Relaxed structures: Cmcm TaB(111) on R-3m Sb2Te2Se(0001)

6 cells of TaB(111) on 8 of Sb2Te2Se(0001), with [3-1-2] along [10-10]; the film is strained by +1.0% and −0.9% in the plane and +0.2% along its normal. The learned potential PET-MAD placed the film on the substrate, for up to three pairs of terminations. DFT then relaxed up to 6 Å on each side of the interface, with the rest of the substrate held and the rest of the film rigid, and the same atoms of each slab alone.

The interface (72 B, 48 Sb, 24 Se, 72 Ta and 48 Te atoms), relaxed in r2SCAN+rVV10:
264
Lattice="0 7.273 0 -16.7963 0 0 0 0 56" pbc="T T F"
Te -14.692 3.635 7.148
Te -10.493 3.635 7.148
Te -6.294 3.635 7.148
Te -2.095 3.635 7.148
Te -16.791 7.272 7.148
Te -12.592 7.272 7.148
Te -8.393 7.272 7.148
Te -4.194 7.272 7.148
Sb -14.693 1.214 8.872
Sb -10.494 1.214 8.872
Sb -6.295 1.214 8.872
Sb -2.096 1.214 8.872
Sb -16.793 4.85 8.872
Sb -12.594 4.85 8.872
Sb -8.395 4.85 8.872
Sb -4.195 4.85 8.872
Se -16.79 2.427 10.668
Se -12.591 2.427 10.668
Se -8.392 2.427 10.668
Se -4.193 2.427 10.668
Se -14.691 6.063 10.668
Se -10.492 6.063 10.668
Se -6.293 6.063 10.668
Se -2.094 6.063 10.668
Sb -12.597 0 12.462
Sb -8.398 0 12.462
Sb -4.199 0 12.462
Sb 0 0 12.462
Sb -14.697 3.636 12.462
Sb -10.498 3.636 12.462
Sb -6.299 3.636 12.462
Sb -2.099 3.636 12.462
Te -14.697 1.212 14.196
Te -10.498 1.212 14.196
Te -6.299 1.212 14.196
Te -2.099 1.212 14.196
Te -12.597 4.849 14.196
Te -8.398 4.849 14.196
Te -4.199 4.849 14.196
Te 0 4.849 14.196
Te -12.597 2.424 17.305
Te -8.398 2.424 17.305
Te -4.199 2.424 17.305
Te 0 2.424 17.305
Te -14.697 6.061 17.305
Te -10.498 6.061 17.305
Te -6.299 6.061 17.305
Te -2.099 6.061 17.305
Sb -12.597 0 19.04
Sb -8.398 0 19.04
Sb -4.199 0 19.04
Sb 0 0 19.04
Sb -14.697 3.636 19.04
Sb -10.498 3.636 19.04
Sb -6.299 3.636 19.04
Sb -2.099 3.636 19.04
Se -14.697 1.212 20.821
Se -10.498 1.212 20.821
Se -6.299 1.212 20.821
Se -2.099 1.212 20.821
Se -12.597 4.849 20.821
Se -8.398 4.849 20.821
Se -4.199 4.849 20.821
Se 0 4.849 20.821
Sb -12.597 2.424 22.602
Sb -8.398 2.424 22.602
Sb -4.199 2.424 22.602
Sb 0 2.424 22.602
Sb -14.697 6.061 22.602
Sb -10.498 6.061 22.602
Sb -6.299 6.061 22.602
Sb -2.099 6.061 22.602
Te -12.597 0 24.337
Te -8.398 0 24.337
Te -4.199 0 24.337
Te 0 0 24.337
Te -14.697 3.636 24.337
Te -10.498 3.636 24.337
Te -6.299 3.636 24.337
Te -2.099 3.636 24.337
Te -14.697 1.212 27.446
Te -10.498 1.212 27.446
Te -6.299 1.212 27.446
Te -2.099 1.212 27.446
Te -12.597 4.849 27.446
Te -8.398 4.849 27.446
Te -4.199 4.849 27.446
Te 0 4.849 27.446
Sb -12.597 2.424 29.18
Sb -8.398 2.424 29.18
Sb -4.199 2.424 29.18
Sb 0 2.424 29.18
Sb -14.697 6.061 29.18
Sb -10.498 6.061 29.18
Sb -6.299 6.061 29.18
Sb -2.099 6.061 29.18
Se -8.412 0.002 30.749
Se -6.253 3.643 30.697
Se -14.637 3.718 30.783
Se -4.097 0.079 30.998
Se -1.988 3.507 31.03
Se -10.686 3.669 31.113
Se -0.163 7.248 31.062
Se -12.571 7.163 31.196
Sb -2.153 1.246 32.321
Sb -12.667 4.749 32.413
Sb -4.621 4.576 32.637
Sb -14.546 1.029 32.824
Sb -7.418 4.727 33.322
Sb -5.882 2.185 33.477
Sb -16.018 6.037 33.456
Sb -10.38 0.824 33.737
Te -10.401 5.49 34.744
Te -12.722 1.95 34.953
Te -3.882 2.479 35.525
Te -6.318 6.073 35.625
Te -16.752 2.328 35.656
Te -8.85 2.351 35.705
Te -14.069 5.74 35.714
Te -2.554 6.055 35.668
Ta -1.741 0.831 37.547
Ta -10.132 4.436 37.542
Ta -4.541 4.479 37.512
Ta -12.947 0.762 37.576
Ta -7.341 0.782 37.599
B -12.064 2.978 37.574
B -6.459 2.973 37.617
B -0.921 3.071 37.576
Ta -15.736 4.403 37.623
B -9.294 6.606 37.595
B -14.944 6.674 37.575
B -3.688 6.713 37.569
Ta -10.116 1.526 38.139
Ta -4.553 1.588 38.115
Ta -7.331 5.171 38.111
Ta -15.707 1.545 38.166
B -13.76 2.898 38.208
B -2.565 2.961 38.249
Ta -12.888 5.133 38.173
Ta -1.704 5.202 38.173
B -16.587 6.564 38.215
B -10.984 6.577 38.165
B -5.354 6.623 38.244
B -8.121 2.941 38.293
B -2.654 1.606 39.622
B -5.456 5.238 39.629
B -13.847 1.587 39.65
B -8.259 1.594 39.664
B -16.65 5.232 39.663
B -11.051 5.22 39.657
Ta -0.694 2.99 39.85
Ta -14.688 6.616 39.845
Ta -3.489 6.634 39.838
Ta -11.884 2.975 39.864
Ta -6.281 3 39.883
Ta -9.093 6.623 39.874
Ta -11.916 0.112 40.285
Ta -6.325 0.124 40.272
Ta -0.718 0.127 40.282
Ta -14.71 3.753 40.286
Ta -9.122 3.757 40.277
Ta -3.523 3.769 40.269
B -15.549 1.51 40.495
B -9.954 1.505 40.476
B -4.358 1.528 40.47
B -12.747 5.138 40.495
B -7.157 5.156 40.466
B -1.556 5.159 40.499
B -15.662 0.201 41.847
B -4.463 0.202 41.845
B -1.668 3.837 41.848
B -10.065 0.198 41.853
B -12.862 3.833 41.852
B -7.267 3.838 41.852
Ta -13.695 1.581 42.043
Ta -8.098 1.585 42.044
Ta -2.497 1.589 42.024
Ta -16.49 5.22 42.034
Ta -10.895 5.219 42.049
Ta -5.295 5.23 42.031
Ta -16.515 2.361 42.49
Ta -10.917 2.361 42.49
Ta -5.318 2.361 42.49
Ta -13.716 5.998 42.49
Ta -8.117 5.998 42.49
Ta -2.519 5.998 42.49
B -11.759 0.117 42.674
B -6.16 0.117 42.674
B -0.561 0.117 42.674
B -14.558 3.753 42.674
B -8.96 3.753 42.674
B -3.361 3.753 42.674
B -14.659 2.429 44.043
B -9.06 2.429 44.043
B -3.461 2.429 44.043
B -11.86 6.066 44.043
B -6.261 6.066 44.043
B -0.662 6.066 44.043
Ta -15.503 0.185 44.228
Ta -9.904 0.185 44.228
Ta -4.306 0.185 44.228
Ta -12.704 3.822 44.228
Ta -7.105 3.822 44.228
Ta -1.506 3.822 44.228
Ta -12.719 0.952 44.682
Ta -7.12 0.952 44.682
Ta -1.522 0.952 44.682
Ta -15.518 4.589 44.682
Ta -9.92 4.589 44.682
Ta -4.321 4.589 44.682
B -16.359 2.342 44.861
B -10.761 2.342 44.861
B -5.162 2.342 44.861
B -13.56 5.979 44.861
B -7.961 5.979 44.861
B -2.362 5.979 44.861
B -16.468 1.024 46.241
B -10.869 1.024 46.241
B -5.27 1.024 46.241
B -13.668 4.661 46.241
B -8.069 4.661 46.241
B -2.471 4.661 46.241
Ta -14.514 2.418 46.437
Ta -8.915 2.418 46.437
Ta -3.317 2.418 46.437
Ta -11.715 6.054 46.437
Ta -6.116 6.054 46.437
Ta -0.517 6.054 46.437
Ta -11.734 3.18 46.849
Ta -6.135 3.18 46.849
Ta -0.537 3.18 46.849
Ta -14.534 6.816 46.849
Ta -8.935 6.816 46.849
Ta -3.336 6.816 46.849
B -12.581 0.939 47.058
B -6.982 0.939 47.058
B -1.383 0.939 47.058
B -15.38 4.575 47.058
B -9.781 4.575 47.058
B -4.183 4.575 47.058
Ta -16.325 1.004 48.579
Ta -10.727 1.004 48.579
Ta -5.128 1.004 48.579
B -15.489 3.251 48.587
B -9.891 3.251 48.587
B -4.292 3.251 48.587
Ta -13.526 4.64 48.579
Ta -7.927 4.64 48.579
Ta -2.328 4.64 48.579
B -12.69 6.887 48.587
B -7.091 6.887 48.587
B -1.492 6.887 48.587
Ta -13.52 1.764 49.027
Ta -7.921 1.764 49.027
Ta -2.322 1.764 49.027
Ta -16.319 5.401 49.027
Ta -10.721 5.401 49.027
Ta -5.122 5.401 49.027
B -11.633 3.209 49.171
B -6.035 3.209 49.171
B -0.436 3.209 49.171
B -14.433 6.845 49.171
B -8.834 6.845 49.171
B -3.235 6.845 49.171

The strained slab of Cmcm TaB(111) alone (72 B and 72 Ta atoms), relaxed in r2SCAN+rVV10:
144
Lattice="0 7.273 0 -16.7963 0 0 0 0 25.6" pbc="T T F"
B -12.055 2.954 6.97
B -6.457 2.954 6.97
B -0.858 2.954 6.97
B -14.855 6.59 6.97
B -9.256 6.59 6.97
B -3.657 6.59 6.97
Ta -12.982 0.757 7.12
Ta -7.383 0.757 7.12
Ta -1.784 0.757 7.12
Ta -15.781 4.394 7.12
Ta -10.182 4.394 7.12
Ta -4.584 4.394 7.12
B -13.817 2.922 7.52
B -8.218 2.922 7.52
B -2.62 2.922 7.52
B -16.616 6.559 7.52
B -11.018 6.559 7.52
B -5.419 6.559 7.52
Ta -15.758 1.512 7.596
Ta -10.159 1.512 7.596
Ta -4.56 1.512 7.596
Ta -12.958 5.148 7.596
Ta -7.359 5.148 7.596
Ta -1.761 5.148 7.596
B -13.904 1.555 9.106
B -8.305 1.555 9.106
B -2.706 1.555 9.106
B -16.703 5.191 9.106
B -11.104 5.191 9.106
B -5.505 5.191 9.106
Ta -11.946 2.956 9.294
Ta -6.347 2.956 9.294
Ta -0.748 2.956 9.294
Ta -14.745 6.592 9.294
Ta -9.147 6.592 9.294
Ta -3.548 6.592 9.294
Ta -11.962 0.079 9.715
Ta -6.363 0.079 9.715
Ta -0.765 0.079 9.715
Ta -14.762 3.715 9.715
Ta -9.163 3.715 9.715
Ta -3.564 3.715 9.715
B -15.608 1.478 9.925
B -10.009 1.478 9.925
B -4.41 1.478 9.925
B -12.808 5.115 9.925
B -7.21 5.115 9.925
B -1.611 5.115 9.925
B -15.712 0.155 11.291
B -10.113 0.155 11.291
B -4.514 0.155 11.291
B -12.912 3.792 11.291
B -7.314 3.792 11.291
B -1.715 3.792 11.291
Ta -13.741 1.537 11.481
Ta -8.142 1.537 11.481
Ta -2.543 1.537 11.481
Ta -16.54 5.174 11.481
Ta -10.942 5.174 11.481
Ta -5.343 5.174 11.481
Ta -16.562 2.315 11.932
Ta -10.963 2.315 11.932
Ta -5.364 2.315 11.932
Ta -13.762 5.952 11.932
Ta -8.164 5.952 11.932
Ta -2.565 5.952 11.932
B -11.805 0.07 12.117
B -6.206 0.07 12.117
B -0.608 0.07 12.117
B -14.604 3.707 12.117
B -9.006 3.707 12.117
B -3.407 3.707 12.117
B -14.705 2.383 13.486
B -9.106 2.383 13.486
B -3.507 2.383 13.486
B -11.906 6.019 13.486
B -6.307 6.019 13.486
B -0.708 6.019 13.486
Ta -15.549 0.139 13.671
Ta -9.95 0.139 13.671
Ta -4.352 0.139 13.671
Ta -12.75 3.776 13.671
Ta -7.151 3.776 13.671
Ta -1.552 3.776 13.671
Ta -12.765 0.906 14.124
Ta -7.166 0.906 14.124
Ta -1.568 0.906 14.124
Ta -15.565 4.543 14.124
Ta -9.966 4.543 14.124
Ta -4.367 4.543 14.124
B -16.405 2.296 14.303
B -10.807 2.296 14.303
B -5.208 2.296 14.303
B -13.606 5.933 14.303
B -8.007 5.933 14.303
B -2.409 5.933 14.303
B -16.514 0.978 15.684
B -10.915 0.978 15.684
B -5.316 0.978 15.684
B -13.714 4.614 15.684
B -8.116 4.614 15.684
B -2.517 4.614 15.684
Ta -14.56 2.372 15.88
Ta -8.962 2.372 15.88
Ta -3.363 2.372 15.88
Ta -11.761 6.008 15.88
Ta -6.162 6.008 15.88
Ta -0.564 6.008 15.88
Ta -11.78 3.134 16.291
Ta -6.181 3.134 16.291
Ta -0.583 3.134 16.291
Ta -14.58 6.77 16.291
Ta -8.981 6.77 16.291
Ta -3.382 6.77 16.291
B -12.627 0.893 16.5
B -7.028 0.893 16.5
B -1.429 0.893 16.5
B -15.426 4.529 16.5
B -9.828 4.529 16.5
B -4.229 4.529 16.5
Ta -16.372 0.958 18.021
Ta -10.773 0.958 18.021
Ta -5.174 0.958 18.021
B -15.535 3.204 18.029
B -9.937 3.204 18.029
B -4.338 3.204 18.029
Ta -13.572 4.594 18.021
Ta -7.973 4.594 18.021
Ta -2.374 4.594 18.021
B -12.736 6.841 18.029
B -7.137 6.841 18.029
B -1.539 6.841 18.029
Ta -13.566 1.718 18.47
Ta -7.967 1.718 18.47
Ta -2.368 1.718 18.47
Ta -16.365 5.354 18.47
Ta -10.767 5.354 18.47
Ta -5.168 5.354 18.47
B -11.68 3.162 18.613
B -6.081 3.162 18.613
B -0.482 3.162 18.613
B -14.479 6.799 18.613
B -8.88 6.799 18.613
B -3.281 6.799 18.613
